Relaxed crystal structures

Ba2AlGe2 (Ibam), relaxed in r2SCAN:
{"group": "Ibam", "cell": {"a": 7.139, "b": 13.903, "c": 6.483}, "sites": [["Ba", "8j", 0.1893, 0.3588, 0], ["Al", "4a", 0, 0, 0.25], ["Ge", "8j", 0.1973, 0.1045, 0]]}

Ba2AlGe2 (C2/m), relaxed in r2SCAN:
{"group": "C2/m", "cell": {"a": 17.906, "b": 4.524, "c": 8.03, "beta": 106.41}, "sites": [["Ba", "4i", 0.4196, 0, 0.1488], ["Ba", "4i", 0.6516, 0, 0.4208], ["Al", "4i", 0.205, 0, 0.1054], ["Ge", "4i", 0.7824, 0, 0.2139], ["Ge", "4i", 0.0579, 0, 0.1407]]}

Ba2AlGe2 (C2/m), relaxed in PBEsol:
{"group": "C2/m", "cell": {"a": 17.682, "b": 4.461, "c": 7.928, "beta": 106.91}, "sites": [["Ba", "4i", 0.4188, 0, 0.1511], ["Ba", "4i", 0.6534, 0, 0.4229], ["Al", "4i", 0.2049, 0, 0.1089], ["Ge", "4i", 0.7838, 0, 0.2154], ["Ge", "4i", 0.0577, 0, 0.1421]]}

Sr2Ag2Al (Fdd2), relaxed in revTPSS:
{"group": "Fdd2", "cell": {"a": 10.512, "b": 16.73, "c": 6.117}, "sites": [["Sr", "16b", 0.0839, 0.2012, 0], ["Ag", "16b", 0.0873, 0.1262, 0.4938], ["Al", "8a", 0, 0, 0.2599]]}

Sr2Ag2Al (Fdd2), relaxed in PBEsol:
{"group": "Fdd2", "cell": {"a": 10.549, "b": 16.528, "c": 6.077}, "sites": [["Sr", "16b", 0.0838, 0.2011, 0], ["Ag", "16b", 0.088, 0.1264, 0.4938], ["Al", "8a", 0, 0, 0.2615]]}

SrY2Se3 (P-3m1), relaxed in r2SCAN:
{"group": "P-3m1", "cell": {"a": 4.176, "c": 10.269}, "sites": [["Sr", "1a", 0, 0, 0], ["Y", "2d", "1/3", "2/3", 0.3505], ["Se", "1b", 0, 0, 0.5], ["Se", "2d", "1/3", "2/3", 0.8158]]}

Ni2ZnSb (Fm-3m), relaxed in r2SCAN:
{"group": "Fm-3m", "cell": {"a": 6.018}, "sites": [["Zn", "4a", 0, 0, 0], ["Ni", "8c", 0.25, 0.25, 0.25], ["Sb", "4b", 0.5, 0.5, 0.5]]}

RbLa2Se3 (P63/mmc), relaxed in r2SCAN:
{"group": "P6_3/mmc", "cell": {"a": 4.38, "c": 23.187}, "sites": [["Rb", "2b", 0, 0, 0.25], ["La", "4f", "1/3", "2/3", 0.0771], ["Se", "2a", 0, 0, 0], ["Se", "4f", "1/3", "2/3", 0.6478]]}

Ca2AlGe2 (Ibam), relaxed in r2SCAN:
{"group": "Ibam", "cell": {"a": 6.579, "b": 12.522, "c": 6.077}, "sites": [["Ca", "8j", 0.1871, 0.3567, 0], ["Al", "4a", 0, 0, 0.25], ["Ge", "8j", 0.2232, 0.1129, 0]]}
